Relaxed structures from a DFT study of the reaction O-AlCl2* + H2O → O-AlCl(OH)* + HCl (co-reactant's ligand exchange; following O-H* + AlCl3 → O-AlCl2* + HCl; the grafted Al is bonded to one O and two OH of the surface) on hydroxylated α-Al2O3(0001), with 15.3 bridging OH per nm²

They can include metastable forms and reference structures, such as a clean host or a free molecule. Learned potentials proposed many of the starting structures, and made any amorphous part.

A slab (Al50Cl2H22O85), relaxed in r2SCAN+rVV10 with the first 35 atoms held:
159
Lattice="12.5758 0 0 -6.2879 10.891 0 0 0 22.5" pbc="T T F"
Al 0.001 0 6
Al 8.085 1.556 6
Al 3.594 3.112 6
Al -0.897 4.668 6
Al 7.187 6.224 6
Al 2.696 7.78 6
Al -1.796 9.335 6
O 11.002 0.59 6.137
O 1.299 1.069 6.137
O 3.871 1.453 6.137
O 6.511 2.146 6.137
O 9.383 2.625 6.137
O -0.621 3.009 6.137
O 2.019 3.702 6.137
O 4.892 4.181 6.137
O 7.464 4.565 6.137
O -2.472 5.258 6.137
O 0.401 5.737 6.137
O 2.972 6.121 6.137
O 5.612 6.814 6.137
O -4.091 7.293 6.137
O -1.519 7.677 6.137
O 1.121 8.369 6.137
O 3.994 8.848 6.137
O 6.565 9.233 6.137
O -3.37 9.925 6.137
O -0.498 10.404 6.137
O 2.074 10.788 6.137
Al 5.39 1.038 7.002
Al 0.899 2.594 7.002
Al 8.984 4.149 7.002
Al 4.492 5.705 7.002
Al 0.001 7.261 7.002
Al -4.49 8.817 7.002
Al 3.594 10.373 7.002
Al 2.696 0.521 7.282
Al 10.781 2.077 7.283
Al 6.287 3.629 7.28
Al 1.796 5.185 7.282
Al -2.691 6.742 7.281
Al 5.389 8.301 7.279
Al 0.896 9.854 7.279
O 4.274 0.061 8.276
O 6.79 0.554 8.27
O 9.599 0.933 8.279
O -0.217 1.623 8.28
O 2.295 2.118 8.277
O 5.106 2.488 8.272
O 7.868 3.181 8.284
O 10.382 3.672 8.28
O 0.615 4.044 8.279
O 3.377 4.736 8.279
O 5.892 5.236 8.28
O 8.698 5.6 8.283
O -1.116 6.287 8.281
O 1.398 6.779 8.272
O 4.212 7.16 8.283
O 6.965 7.845 8.289
O -3.097 8.336 8.281
O -0.286 8.709 8.273
O 2.486 9.401 8.278
O 4.995 9.894 8.284
O -4.776 10.267 8.28
Al 0.004 0.01 9.15
Al 8.084 1.548 9.147
Al 7.189 6.223 9.139
Al 2.688 7.776 9.134
Al 3.594 3.108 9.16
Al -0.892 4.666 9.16
Al -1.791 9.33 9.154
Al 5.375 1.03 9.606
Al 0.904 2.606 9.622
Al 8.985 4.146 9.613
Al 4.475 5.706 9.61
Al -0.004 7.251 9.616
Al -4.484 8.824 9.609
Al 3.592 10.377 9.613
O 3.861 1.679 10.445
O 6.703 2.018 10.436
O 4.716 4.081 10.438
O 1.304 8.276 10.433
O 8.365 0.118 10.463
O 11.188 0.477 10.473
O 1.113 0.967 10.469
O 9.197 2.52 10.467
O -0.621 3.231 10.471
O 2.21 3.603 10.476
O 7.439 4.792 10.475
O -2.294 5.145 10.47
O 0.216 5.623 10.467
O 2.97 6.359 10.459
O 5.775 6.703 10.514
O 8.287 7.185 10.472
O -1.525 7.898 10.461
O 3.816 8.74 10.483
O 6.572 9.455 10.47
O -3.189 9.814 10.47
O -0.687 10.296 10.46
Al 6.267 3.581 11.33
Al 2.708 0.535 11.4
Al 10.781 2.08 11.399
Al -2.684 6.738 11.393
Al 5.399 8.322 11.356
Al 0.894 9.856 11.389
Al 1.825 5.183 11.451
Al -0.013 0.036 11.722
Al 8.063 1.578 11.722
Al 3.569 3.171 11.748
Al -0.903 4.69 11.734
Al 7.179 6.233 11.7
Al 2.635 7.784 11.68
Al -1.821 9.36 11.728
O 5.133 2.649 12.495
O 1.494 6.691 12.543
O 6.937 0.448 12.59
O 9.599 1.107 12.574
O -0.428 1.54 12.635
O 2.453 2.008 12.609
O 7.646 3.131 12.585
O -2.051 3.564 12.604
H 8.419 3.722 12.6
O 0.624 4.217 12.597
O 3.24 4.71 12.607
O 8.689 5.762 12.569
O -1.329 6.211 12.624
H -0.567 6.817 12.644
O 6.779 7.768 12.641
O -2.956 8.222 12.605
O -0.278 8.886 12.558
O 2.283 9.303 12.608
O 5.14 9.762 12.603
H 3.004 9.954 12.627
O -4.775 10.436 12.582
O -2.222 10.879 12.619
H 4.807 0.617 12.655
H 0.319 2.162 12.677
O 6.004 5.149 12.704
O 4.182 7.308 12.69
H 7.539 8.383 12.658
H 5.252 2.835 13.443
H 6.513 4.698 13.401
H -2.582 7.948 13.446
H 4.068 7.915 13.436
H 7.243 0.209 13.467
H 9.759 1.347 13.486
H 2.808 1.806 13.479
H -1.697 3.307 13.459
H 0.821 4.455 13.506
H 8.878 5.946 13.489
H 1.721 6.585 13.484
H -0.086 9.072 13.477
H 5.526 9.561 13.458
H -4.596 10.735 13.474
Al 4.339 5.562 13.703
H 6.214 7.259 14.1
O 5.75 6.642 14.733
Cl 4.833 3.867 15.179
Cl 2.855 6.519 15.231
H 5.373 7.104 15.49

A slab (Al50Cl2H22O85), relaxed in r2SCAN+rVV10 with the first 35 atoms held:
159
Lattice="12.5758 0 0 -6.2879 10.891 0 0 0 22.5" pbc="T T F"
Al 0.001 0 6
Al 8.085 1.556 6
Al 3.594 3.112 6
Al -0.897 4.668 6
Al 7.187 6.224 6
Al 2.696 7.78 6
Al -1.796 9.335 6
O 11.002 0.59 6.137
O 1.299 1.069 6.137
O 3.871 1.453 6.137
O 6.511 2.146 6.137
O 9.383 2.625 6.137
O -0.621 3.009 6.137
O 2.019 3.702 6.137
O 4.892 4.181 6.137
O 7.464 4.565 6.137
O -2.472 5.258 6.137
O 0.401 5.737 6.137
O 2.972 6.121 6.137
O 5.612 6.814 6.137
O -4.091 7.293 6.137
O -1.519 7.677 6.137
O 1.121 8.369 6.137
O 3.994 8.848 6.137
O 6.565 9.233 6.137
O -3.37 9.925 6.137
O -0.498 10.404 6.137
O 2.074 10.788 6.137
Al 5.39 1.038 7.002
Al 0.899 2.594 7.002
Al 8.984 4.149 7.002
Al 4.492 5.705 7.002
Al 0.001 7.261 7.002
Al -4.49 8.817 7.002
Al 3.594 10.373 7.002
Al 2.696 0.521 7.282
Al 10.781 2.076 7.283
Al 6.287 3.629 7.28
Al 1.796 5.185 7.282
Al -2.691 6.742 7.281
Al 5.389 8.301 7.279
Al 0.896 9.854 7.279
O 4.274 0.061 8.277
O 6.789 0.554 8.271
O 9.599 0.933 8.279
O -0.217 1.623 8.281
O 2.295 2.117 8.278
O 5.105 2.488 8.272
O 7.868 3.181 8.284
O 10.382 3.672 8.28
O 0.615 4.043 8.279
O 3.377 4.736 8.279
O 5.891 5.236 8.28
O 8.698 5.6 8.282
O -1.116 6.287 8.279
O 1.399 6.78 8.272
O 4.211 7.16 8.283
O 6.965 7.845 8.288
O -3.097 8.336 8.281
O -0.287 8.71 8.272
O 2.487 9.402 8.278
O 4.995 9.894 8.285
O -4.776 10.267 8.28
Al 8.084 1.548 9.147
Al 7.189 6.223 9.138
Al 2.689 7.777 9.136
Al 0.004 0.009 9.152
Al 3.594 3.108 9.16
Al -0.892 4.666 9.16
Al -1.791 9.33 9.153
Al 5.375 1.031 9.606
Al 0.904 2.605 9.622
Al 8.986 4.146 9.612
Al 4.475 5.707 9.611
Al -0.003 7.251 9.615
Al -4.484 8.824 9.609
Al 3.592 10.377 9.614
O 3.863 1.68 10.45
O 6.701 2.02 10.439
O 4.716 4.079 10.437
O 1.303 8.279 10.43
O 8.363 0.121 10.463
O 11.188 0.475 10.475
O 1.113 0.965 10.47
O 9.197 2.52 10.468
O -0.62 3.229 10.472
O 2.211 3.602 10.476
O 7.439 4.792 10.473
O -2.293 5.143 10.467
O 0.215 5.62 10.462
O 2.971 6.36 10.461
O 5.774 6.705 10.513
O 8.289 7.184 10.469
O -1.524 7.898 10.459
O 3.815 8.74 10.485
O 6.572 9.454 10.47
O -3.189 9.814 10.47
O -0.688 10.297 10.459
Al 6.265 3.585 11.328
Al 2.706 0.533 11.399
Al 10.781 2.079 11.4
Al 1.824 5.182 11.45
Al -2.681 6.738 11.386
Al 5.399 8.322 11.355
Al 0.892 9.86 11.387
Al -0.015 0.032 11.726
Al 8.062 1.582 11.723
Al 3.57 3.169 11.749
Al -0.9 4.687 11.734
Al 7.181 6.232 11.698
Al 2.626 7.788 11.682
Al -1.822 9.359 11.728
O 5.132 2.66 12.51
O 1.483 6.691 12.529
O 6.933 0.453 12.59
O 9.596 1.108 12.574
O -0.429 1.537 12.637
O 2.452 2.006 12.608
O 7.641 3.137 12.584
O -2.049 3.563 12.606
H 8.413 3.729 12.598
O 0.626 4.218 12.601
O 3.245 4.704 12.605
O 8.695 5.756 12.563
O -1.329 6.211 12.621
H -0.563 6.811 12.641
O 6.785 7.758 12.64
O -2.954 8.219 12.604
O -0.278 8.889 12.556
O 2.276 9.309 12.608
O 5.144 9.754 12.606
H 2.999 9.957 12.627
O -4.773 10.432 12.58
O -2.222 10.878 12.621
H 4.811 0.611 12.655
H 0.318 2.16 12.681
O 5.995 5.172 12.699
O 4.158 7.318 12.708
H 7.537 8.383 12.659
H 5.28 2.854 13.45
H 6.477 4.695 13.398
H -2.571 7.943 13.441
H 4.083 7.938 13.448
H 7.242 0.208 13.465
H 9.761 1.341 13.488
H 2.803 1.788 13.475
H -1.688 3.303 13.458
H 0.828 4.47 13.506
H 8.917 5.925 13.478
H 1.693 6.568 13.476
H -0.08 9.062 13.476
H 5.513 9.545 13.467
H -4.598 10.717 13.477
Al 4.296 5.608 13.702
H 6.24 7.214 14.096
O 5.562 6.864 14.739
Cl 5.063 3.998 15.218
Cl 2.692 6.298 15.205
H 5.974 6.387 15.469

A slab (Al50ClH21O85), relaxed in r2SCAN+rVV10 with the first 35 atoms held:
157
Lattice="12.5758 0 0 -6.2879 10.891 0 0 0 22.5" pbc="T T F"
Al 0.001 0 6
Al 8.085 1.556 6
Al 3.594 3.112 6
Al -0.897 4.668 6
Al 7.187 6.224 6
Al 2.696 7.78 6
Al -1.796 9.335 6
O 11.002 0.59 6.137
O 1.299 1.069 6.137
O 3.871 1.453 6.137
O 6.511 2.146 6.137
O 9.383 2.625 6.137
O -0.621 3.009 6.137
O 2.019 3.702 6.137
O 4.892 4.181 6.137
O 7.464 4.565 6.137
O -2.472 5.258 6.137
O 0.401 5.737 6.137
O 2.972 6.121 6.137
O 5.612 6.814 6.137
O -4.091 7.293 6.137
O -1.519 7.677 6.137
O 1.121 8.369 6.137
O 3.994 8.848 6.137
O 6.565 9.233 6.137
O -3.37 9.925 6.137
O -0.498 10.404 6.137
O 2.074 10.788 6.137
Al 5.39 1.038 7.002
Al 0.899 2.594 7.002
Al 8.984 4.149 7.002
Al 4.492 5.705 7.002
Al 0.001 7.261 7.002
Al -4.49 8.817 7.002
Al 3.594 10.373 7.002
Al 2.696 0.521 7.281
Al 10.78 2.076 7.283
Al 6.287 3.629 7.281
Al 1.796 5.185 7.281
Al -2.692 6.742 7.281
Al 5.39 8.3 7.28
Al 0.897 9.854 7.281
O 4.276 0.064 8.28
O 6.79 0.557 8.275
O 9.598 0.932 8.28
O -0.218 1.622 8.281
O 2.297 2.115 8.276
O 5.105 2.488 8.275
O 7.866 3.18 8.285
O 10.38 3.671 8.279
O 0.613 4.043 8.277
O 3.376 4.736 8.28
O 5.89 5.233 8.278
O 8.697 5.6 8.28
O -1.115 6.288 8.28
O 1.399 6.779 8.275
O 4.208 7.159 8.281
O 6.967 7.846 8.283
O -3.092 8.339 8.278
O -0.283 8.711 8.275
O 2.486 9.4 8.283
O 4.993 9.893 8.284
O -4.774 10.269 8.277
Al 7.187 6.224 9.14
Al 2.691 7.775 9.141
Al 0.004 0.006 9.151
Al 8.086 1.55 9.152
Al 3.591 3.109 9.156
Al -0.896 4.666 9.156
Al -1.789 9.332 9.153
Al 5.38 1.033 9.609
Al 0.896 2.6 9.617
Al 8.978 4.15 9.614
Al 4.479 5.705 9.608
Al -0.002 7.255 9.615
Al -4.482 8.826 9.605
Al 3.592 10.373 9.617
O 4.711 4.08 10.446
O 1.309 8.27 10.443
O 8.363 0.121 10.466
O 11.184 0.476 10.474
O 1.111 0.966 10.467
O 3.868 1.68 10.462
O 6.692 2.026 10.457
O 9.192 2.521 10.467
O -0.627 3.231 10.467
O 2.203 3.592 10.464
O 7.443 4.798 10.474
O -2.295 5.147 10.467
O 0.214 5.625 10.466
O 2.973 6.354 10.47
O 5.779 6.707 10.488
O 8.299 7.189 10.457
O -1.52 7.901 10.461
O 3.822 8.734 10.493
O 6.573 9.464 10.455
O -3.184 9.816 10.467
O -0.682 10.298 10.463
Al 6.268 3.602 11.35
Al 2.7 0.523 11.395
Al 10.776 2.078 11.397
Al 1.804 5.174 11.431
Al -2.684 6.744 11.391
Al 5.424 8.32 11.357
Al 0.902 9.856 11.391
Al 12.554 0.031 11.726
Al 8.057 1.588 11.73
Al 3.56 3.146 11.734
Al -0.919 4.688 11.729
Al 7.187 6.266 11.7
Al 2.649 7.783 11.692
Al -1.814 9.361 11.727
O 6.937 0.449 12.598
O 9.595 1.106 12.573
O -0.434 1.54 12.633
O 2.442 1.993 12.607
O 5.114 2.709 12.571
O 7.64 3.141 12.593
O 10.515 3.562 12.601
H 8.406 3.74 12.616
O 0.606 4.21 12.587
O 3.181 4.671 12.586
O 8.694 5.77 12.567
O -1.327 6.213 12.622
O 1.511 6.685 12.564
H -0.565 6.818 12.64
O 6.769 7.778 12.604
O -2.946 8.226 12.601
H 7.517 8.4 12.646
O -0.271 8.886 12.561
O 2.29 9.301 12.616
O 5.144 9.753 12.61
H 3.018 9.943 12.641
O -4.775 10.432 12.571
O -2.219 10.88 12.625
H 4.814 0.611 12.665
H 0.314 2.161 12.672
O 6.002 5.203 12.662
O 4.212 7.281 12.711
H 6.449 4.791 13.424
H -2.58 7.953 13.445
H 5.567 9.489 13.432
H 7.261 0.203 13.467
H 9.772 1.331 13.486
H 2.819 1.747 13.455
H 5.225 3.011 13.489
H -1.706 3.305 13.455
H 0.801 4.457 13.492
H 8.856 6.004 13.481
H 1.741 6.572 13.5
H 4.144 7.877 13.473
H -0.083 9.08 13.478
H -4.6 10.691 13.475
Al 4.305 5.527 13.581
O 5.092 4.437 14.755
Cl 3.086 6.55 15.257
H 4.741 4.444 15.645

A slab (Al50ClH21O85), relaxed in r2SCAN+rVV10 with the first 35 atoms held:
157
Lattice="12.5758 0 0 -6.2879 10.891 0 0 0 22.5" pbc="T T F"
Al 0.001 0 6
Al 8.085 1.556 6
Al 3.594 3.112 6
Al -0.897 4.668 6
Al 7.187 6.224 6
Al 2.696 7.78 6
Al -1.796 9.335 6
O 11.002 0.59 6.137
O 1.299 1.069 6.137
O 3.871 1.453 6.137
O 6.511 2.146 6.137
O 9.383 2.625 6.137
O -0.621 3.009 6.137
O 2.019 3.702 6.137
O 4.892 4.181 6.137
O 7.464 4.565 6.137
O -2.472 5.258 6.137
O 0.401 5.737 6.137
O 2.972 6.121 6.137
O 5.612 6.814 6.137
O -4.091 7.293 6.137
O -1.519 7.677 6.137
O 1.121 8.369 6.137
O 3.994 8.848 6.137
O 6.565 9.233 6.137
O -3.37 9.925 6.137
O -0.498 10.404 6.137
O 2.074 10.788 6.137
Al 5.39 1.038 7.002
Al 0.899 2.594 7.002
Al 8.984 4.149 7.002
Al 4.492 5.705 7.002
Al 0.001 7.261 7.002
Al -4.49 8.817 7.002
Al 3.594 10.373 7.002
Al 2.696 0.519 7.281
Al 10.781 2.076 7.282
Al 6.288 3.63 7.28
Al 1.795 5.186 7.28
Al -2.692 6.743 7.282
Al 5.391 8.3 7.279
Al 0.897 9.854 7.281
O 4.277 0.063 8.282
O 6.79 0.557 8.277
O 9.599 0.935 8.282
O -0.217 1.622 8.28
O 2.297 2.115 8.275
O 5.106 2.488 8.277
O 7.865 3.177 8.285
O 10.378 3.669 8.281
O 0.612 4.043 8.275
O 3.377 4.736 8.279
O 5.89 5.231 8.277
O 8.694 5.596 8.282
O -1.114 6.289 8.278
O 1.401 6.781 8.273
O 4.209 7.159 8.28
O 6.966 7.846 8.279
O -3.092 8.339 8.277
O -0.282 8.712 8.277
O 2.487 9.402 8.284
O 4.993 9.895 8.284
O -4.772 10.269 8.275
Al 8.085 1.551 9.147
Al 7.185 6.226 9.143
Al 2.693 7.776 9.139
Al 0.007 0.006 9.151
Al 3.591 3.109 9.151
Al -0.897 4.667 9.154
Al -1.79 9.33 9.16
Al 5.377 1.029 9.61
Al 0.894 2.599 9.615
Al 8.978 4.154 9.618
Al 4.483 5.707 9.605
Al -0.002 7.258 9.615
Al -4.479 8.822 9.606
Al 3.598 10.374 9.617
O 4.707 4.079 10.446
O 8.299 7.183 10.445
O 1.314 8.271 10.444
O 8.367 0.122 10.467
O 11.183 0.483 10.477
O 1.11 0.968 10.466
O 3.867 1.679 10.463
O 6.689 2.022 10.468
O 9.181 2.528 10.483
O -0.624 3.234 10.466
O 2.202 3.594 10.459
O 7.436 4.772 10.479
O -2.288 5.148 10.464
O 0.227 5.626 10.457
O 2.978 6.356 10.467
O 5.786 6.699 10.482
O -1.518 7.903 10.462
O 3.828 8.734 10.492
O 6.574 9.468 10.45
O -3.183 9.816 10.468
O -0.681 10.3 10.47
Al 6.25 3.599 11.347
Al 2.697 0.517 11.395
Al 10.78 2.094 11.404
Al 1.813 5.18 11.425
Al -2.685 6.741 11.414
Al 5.439 8.313 11.352
Al 0.9 9.855 11.388
Al 12.549 0.036 11.727
Al 8.076 1.579 11.717
Al 3.543 3.14 11.724
Al -0.896 4.703 11.72
Al 7.22 6.254 11.703
Al 2.659 7.787 11.69
Al -1.818 9.35 11.742
O 6.965 0.447 12.628
O 9.607 1.116 12.579
O -0.436 1.549 12.634
O 2.432 1.991 12.604
O 5.085 2.715 12.593
O 7.625 3.119 12.623
O -2.059 3.598 12.591
O 0.621 4.212 12.581
O 3.187 4.671 12.581
O 8.713 5.818 12.602
O -1.296 6.224 12.604
O 1.524 6.689 12.566
H -0.544 6.837 12.621
O 6.778 7.772 12.587
O -2.966 8.223 12.582
H 7.536 8.38 12.645
O -0.264 8.892 12.56
O 2.3 9.305 12.615
O 5.149 9.749 12.611
H 3.039 9.937 12.633
O -4.78 10.436 12.568
O -2.225 10.876 12.63
H 4.807 0.607 12.679
H 0.315 2.166 12.677
H 8.942 4.88 12.694
O 6.01 5.213 12.663
O 4.219 7.28 12.705
H 7.362 0.115 13.437
H 2.812 1.741 13.45
H 7.194 2.871 13.447
H 6.49 4.9 13.447
H -2.742 7.873 13.448
H 5.586 9.481 13.425
H 9.805 1.342 13.487
H 5.098 3.089 13.499
H -1.744 3.373 13.469
H 0.805 4.465 13.487
H 1.75 6.571 13.5
H 4.166 7.88 13.465
H -0.094 9.061 13.486
H -4.6 10.682 13.476
Al 4.315 5.528 13.571
O 5.093 4.378 14.721
Cl 3.148 6.533 15.269
H 4.731 4.365 15.608

A slab (Al50ClH21O85), relaxed in r2SCAN+rVV10 with the first 35 atoms held:
157
Lattice="12.5758 0 0 -6.2879 10.891 0 0 0 22.5" pbc="T T F"
Al 0.001 0 6
Al 8.085 1.556 6
Al 3.594 3.112 6
Al -0.897 4.668 6
Al 7.187 6.224 6
Al 2.696 7.78 6
Al -1.796 9.335 6
O 11.002 0.59 6.137
O 1.299 1.069 6.137
O 3.871 1.453 6.137
O 6.511 2.146 6.137
O 9.383 2.625 6.137
O -0.621 3.009 6.137
O 2.019 3.702 6.137
O 4.892 4.181 6.137
O 7.464 4.565 6.137
O -2.472 5.258 6.137
O 0.401 5.737 6.137
O 2.972 6.121 6.137
O 5.612 6.814 6.137
O -4.091 7.293 6.137
O -1.519 7.677 6.137
O 1.121 8.369 6.137
O 3.994 8.848 6.137
O 6.565 9.233 6.137
O -3.37 9.925 6.137
O -0.498 10.404 6.137
O 2.074 10.788 6.137
Al 5.39 1.038 7.002
Al 0.899 2.594 7.002
Al 8.984 4.149 7.002
Al 4.492 5.705 7.002
Al 0.001 7.261 7.002
Al -4.49 8.817 7.002
Al 3.594 10.373 7.002
Al 2.695 0.521 7.279
Al 10.78 2.077 7.284
Al 6.289 3.63 7.28
Al 1.795 5.184 7.282
Al -2.692 6.741 7.283
Al 5.391 8.301 7.279
Al 0.898 9.855 7.279
O 4.277 0.062 8.277
O 6.791 0.555 8.272
O 9.597 0.93 8.28
O -0.217 1.624 8.279
O 2.298 2.117 8.272
O 5.106 2.488 8.273
O 7.865 3.182 8.285
O 10.38 3.673 8.279
O 0.614 4.046 8.28
O 3.379 4.736 8.279
O 5.892 5.234 8.28
O 8.695 5.6 8.285
O -1.114 6.287 8.286
O 1.398 6.781 8.278
O 4.21 7.16 8.281
O 6.967 7.846 8.284
O -3.092 8.336 8.278
O -0.283 8.709 8.277
O 2.481 9.399 8.28
O 4.992 9.893 8.282
O -4.774 10.268 8.274
Al 0.003 0.007 9.148
Al 7.186 6.227 9.149
Al 2.692 7.779 9.133
Al -1.79 9.33 9.146
Al 8.086 1.55 9.152
Al 3.592 3.108 9.151
Al -0.896 4.664 9.167
Al 5.383 1.028 9.602
Al 0.896 2.604 9.618
Al 8.981 4.15 9.618
Al 4.483 5.707 9.608
Al -0.003 7.25 9.619
Al -4.486 8.823 9.606
Al 3.593 10.379 9.618
O 6.704 2.01 10.442
O 4.723 4.08 10.445
O 8.359 0.101 10.47
O 11.19 0.48 10.47
O 1.124 0.968 10.455
O 3.871 1.679 10.45
O 9.19 2.519 10.459
O -0.625 3.236 10.468
O 2.21 3.594 10.464
O 7.435 4.801 10.488
O -2.294 5.149 10.473
O 0.219 5.63 10.483
O 2.968 6.351 10.46
O 5.779 6.708 10.495
O 8.296 7.188 10.463
O -1.516 7.899 10.47
O 1.297 8.268 10.466
O 3.804 8.745 10.485
O 6.572 9.467 10.452
O -3.183 9.815 10.459
O -0.68 10.297 10.465
Al 6.285 3.575 11.317
Al 2.707 0.528 11.39
Al 10.777 2.076 11.421
Al 1.811 5.171 11.44
Al -2.69 6.737 11.4
Al 5.414 8.337 11.366
Al 0.894 9.86 11.396
Al 0.001 0.046 11.716
Al 8.093 1.578 11.732
Al 3.572 3.147 11.727
Al -0.92 4.679 11.748
Al 7.171 6.276 11.721
Al 2.664 7.773 11.672
Al -1.827 9.353 11.708
O 5.138 2.684 12.521
O 6.956 0.453 12.613
H 4.818 0.618 12.633
O 9.611 1.167 12.614
O -0.4 1.554 12.612
O 2.46 1.997 12.601
H 0.338 2.184 12.65
O 7.637 3.142 12.575
O 10.496 3.561 12.583
H 8.414 3.727 12.608
O 0.617 4.212 12.588
O 3.208 4.665 12.586
O 8.681 5.775 12.577
O -1.333 6.207 12.637
O 1.562 6.676 12.615
O 4.242 7.313 12.624
O 6.767 7.802 12.605
O -2.952 8.226 12.598
H 7.517 8.421 12.644
O -0.302 8.924 12.629
O 2.299 9.282 12.634
O 5.143 9.801 12.595
O -4.758 10.436 12.562
O -2.209 10.878 12.615
H 9.813 0.226 12.719
H -0.574 6.812 12.687
O 5.994 5.233 12.767
H 6.495 4.753 13.449
H 4.188 7.857 13.425
H -2.584 7.957 13.443
H 5.516 9.565 13.448
H 7.316 0.319 13.493
H 2.814 1.769 13.464
H 5.288 2.874 13.459
H 10.709 3.22 13.455
H 0.796 4.428 13.503
H 8.846 5.992 13.494
H 1.905 6.515 13.511
H 1.893 9.012 13.462
H -0.331 9.391 13.468
H -4.594 10.701 13.468
Al 4.294 5.572 13.582
O 3.396 6.565 14.765
Cl 5.024 4.136 15.246
H 3.38 6.207 15.654

A slab (Al50ClH21O85), relaxed in r2SCAN+rVV10 with the first 35 atoms held:
157
Lattice="12.5758 0 0 -6.2879 10.891 0 0 0 22.5" pbc="T T F"
Al 0.001 0 6
Al 8.085 1.556 6
Al 3.594 3.112 6
Al -0.897 4.668 6
Al 7.187 6.224 6
Al 2.696 7.78 6
Al -1.796 9.335 6
O 11.002 0.59 6.137
O 1.299 1.069 6.137
O 3.871 1.453 6.137
O 6.511 2.146 6.137
O 9.383 2.625 6.137
O -0.621 3.009 6.137
O 2.019 3.702 6.137
O 4.892 4.181 6.137
O 7.464 4.565 6.137
O -2.472 5.258 6.137
O 0.401 5.737 6.137
O 2.972 6.121 6.137
O 5.612 6.814 6.137
O -4.091 7.293 6.137
O -1.519 7.677 6.137
O 1.121 8.369 6.137
O 3.994 8.848 6.137
O 6.565 9.233 6.137
O -3.37 9.925 6.137
O -0.498 10.404 6.137
O 2.074 10.788 6.137
Al 5.39 1.038 7.002
Al 0.899 2.594 7.002
Al 8.984 4.149 7.002
Al 4.492 5.705 7.002
Al 0.001 7.261 7.002
Al -4.49 8.817 7.002
Al 3.594 10.373 7.002
Al 2.695 0.52 7.28
Al 10.781 2.076 7.282
Al 6.288 3.63 7.28
Al 1.796 5.186 7.282
Al -2.692 6.742 7.283
Al 5.39 8.301 7.28
Al 0.897 9.854 7.279
O 4.276 0.061 8.278
O 6.79 0.555 8.272
O 9.599 0.934 8.278
O -0.217 1.624 8.281
O 2.296 2.116 8.274
O 5.105 2.488 8.274
O 7.866 3.182 8.287
O 10.38 3.673 8.28
O 0.614 4.045 8.279
O 3.378 4.735 8.279
O 5.892 5.233 8.28
O 8.695 5.599 8.287
O -1.114 6.287 8.283
O 1.399 6.78 8.275
O 4.21 7.158 8.281
O 6.966 7.846 8.285
O -3.094 8.336 8.278
O -0.283 8.709 8.275
O 2.483 9.402 8.279
O 4.994 9.896 8.28
O -4.773 10.269 8.277
Al 8.087 1.549 9.148
Al 7.184 6.227 9.149
Al 2.692 7.778 9.14
Al 0.005 0.007 9.151
Al 3.591 3.108 9.151
Al -0.894 4.666 9.159
Al -1.791 9.328 9.153
Al 5.378 1.025 9.604
Al 0.899 2.601 9.618
Al 8.98 4.153 9.615
Al 4.478 5.707 9.608
Al 0 7.254 9.617
Al -4.485 8.824 9.609
Al 3.594 10.376 9.614
O 6.7 2.016 10.441
O 4.718 4.081 10.443
O 1.307 8.267 10.45
O 8.365 0.122 10.464
O 11.186 0.482 10.472
O 1.113 0.968 10.467
O 3.866 1.677 10.45
O 9.193 2.524 10.469
O -0.623 3.235 10.468
O 2.207 3.595 10.465
O 7.436 4.797 10.492
O -2.293 5.148 10.471
O 0.221 5.631 10.478
O 2.969 6.353 10.464
O 5.781 6.7 10.496
O 8.296 7.186 10.463
O -1.521 7.898 10.462
O 3.817 8.741 10.473
O 6.57 9.465 10.455
O -3.184 9.813 10.466
O -0.681 10.295 10.462
Al 6.274 3.58 11.317
Al 2.703 0.522 11.396
Al 10.78 2.082 11.397
Al 1.818 5.177 11.441
Al -2.687 6.742 11.393
Al 5.412 8.323 11.364
Al 0.904 9.857 11.391
Al -0.019 0.034 11.726
Al 8.063 1.585 11.726
Al 3.564 3.14 11.728
Al -0.912 4.693 11.732
Al 7.175 6.271 11.722
Al 2.655 7.79 11.689
Al -1.812 9.357 11.725
O 5.134 2.683 12.514
O 6.938 0.453 12.597
O 9.597 1.115 12.575
O -0.429 1.545 12.632
O 2.452 1.993 12.606
O 7.633 3.146 12.585
O -2.056 3.566 12.602
H 8.402 3.741 12.604
O 0.615 4.214 12.59
O 3.204 4.658 12.589
O 8.69 5.77 12.574
O -1.327 6.213 12.629
O 1.558 6.681 12.611
O 4.232 7.307 12.626
O 6.772 7.793 12.607
O -2.946 8.225 12.601
H 7.519 8.415 12.641
O -0.268 8.882 12.56
O 2.291 9.309 12.611
O 5.138 9.77 12.604
H 3.026 9.944 12.638
O -4.772 10.435 12.57
O -2.215 10.876 12.621
H 4.822 0.603 12.652
H 0.319 2.166 12.669
H -0.572 6.825 12.654
O 5.997 5.229 12.773
H 4.163 7.821 13.448
H -2.586 7.958 13.45
H 5.538 9.5 13.436
H 7.265 0.205 13.464
H 9.773 1.335 13.489
H 2.814 1.765 13.466
H 5.279 2.863 13.456
H -1.702 3.304 13.454
H 0.802 4.464 13.495
H 6.495 4.741 13.451
H 8.862 6.004 13.486
H 1.882 6.565 13.519
H -0.083 9.083 13.477
H -4.597 10.691 13.475
Al 4.298 5.556 13.584
O 3.464 6.552 14.793
Cl 5.015 4.07 15.234
H 3.467 6.195 15.682
